Relaxed structures: Sc3P2Bi

A uniaxial stress strained Sc3P2Bi along [0001]. Positive strain is tensile. Indices refer to the conventional cell of the ordered crystal (P63/mmc). The atoms and the rest of the lattice relaxed, so that the only stress is the imposed one.

Sc3P2Bi (P63/mmc), relaxed in PBEsol (GPAW):
{"group": "P6_3/mmc", "cell": {"a": 3.753, "c": 20.105}, "sites": [["Bi", "2b", 0, 0, 0.25], ["P", "4f", "1/3", "2/3", 0.5753], ["Sc", "2a", 0, 0, 0], ["Sc", "4f", "1/3", "2/3", 0.1435]]}

Sc3P2Bi (P63/mmc), -1.5% uniaxial strain along [0001], relaxed in r2SCAN (VASP):
{"group": "P6_3/mmc", "cell": {"a": 3.848, "c": 19.782}, "sites": [["Bi", "2b", 0, 0, 0.25], ["P", "4f", "1/3", "2/3", 0.5766], ["Sc", "2a", 0, 0, 0], ["Sc", "4f", "1/3", "2/3", 0.1463]]}

Sc3P2Bi (P63/mmc), -1.5% uniaxial strain along [0001], relaxed in PBEsol (GPAW):
{"group": "P6_3/mmc", "cell": {"a": 3.772, "c": 19.801}, "sites": [["Bi", "2b", 0, 0, 0.25], ["P", "4f", "1/3", "2/3", 0.5755], ["Sc", "2a", 0, 0, 0], ["Sc", "4f", "1/3", "2/3", 0.144]]}

Sc3P2Bi (P63/mmc), -3% uniaxial strain along [0001], relaxed in r2SCAN (VASP):
{"group": "P6_3/mmc", "cell": {"a": 3.87, "c": 19.481}, "sites": [["Bi", "2b", 0, 0, 0.25], ["P", "4f", "1/3", "2/3", 0.5769], ["Sc", "2a", 0, 0, 0], ["Sc", "4f", "1/3", "2/3", 0.1469]]}

Sc3P2Bi (P63/mmc), -3% uniaxial strain along [0001], relaxed in PBEsol (GPAW):
{"group": "P6_3/mmc", "cell": {"a": 3.792, "c": 19.5}, "sites": [["Bi", "2b", 0, 0, 0.25], ["P", "4f", "1/3", "2/3", 0.5758], ["Sc", "2a", 0, 0, 0], ["Sc", "4f", "1/3", "2/3", 0.1445]]}

Sc3P2Bi (P63/mmc), -4.5% uniaxial strain along [0001], relaxed in r2SCAN (VASP):
{"group": "P6_3/mmc", "cell": {"a": 3.892, "c": 19.18}, "sites": [["Bi", "2b", 0, 0, 0.25], ["P", "4f", "1/3", "2/3", 0.5771], ["Sc", "2a", 0, 0, 0], ["Sc", "4f", "1/3", "2/3", 0.1474]]}

Sc3P2Bi (P63/mmc), -4.5% uniaxial strain along [0001], relaxed in PBEsol (GPAW):
{"group": "P6_3/mmc", "cell": {"a": 3.814, "c": 19.198}, "sites": [["Bi", "2b", 0, 0, 0.25], ["P", "4f", "1/3", "2/3", 0.5761], ["Sc", "2a", 0, 0, 0], ["Sc", "4f", "1/3", "2/3", 0.145]]}

Sc3P2Bi (P63/mmc), -4.5% uniaxial strain along [0001], other dimensions held, relaxed in r2SCAN (VASP):
{"group": "P6_3/mmc", "cell": {"a": 3.829, "c": 19.18}, "sites": [["Bi", "2b", 0, 0, 0.25], ["P", "4f", "1/3", "2/3", 0.5769], ["Sc", "2a", 0, 0, 0], ["Sc", "4f", "1/3", "2/3", 0.147]]}

Sc3P2Bi (P63/mmc), -4.5% uniaxial strain along [0001], other dimensions held, relaxed in PBEsol (GPAW):
{"group": "P6_3/mmc", "cell": {"a": 3.753, "c": 19.198}, "sites": [["Bi", "2b", 0, 0, 0.25], ["P", "4f", "1/3", "2/3", 0.5759], ["Sc", "2a", 0, 0, 0], ["Sc", "4f", "1/3", "2/3", 0.1449]]}
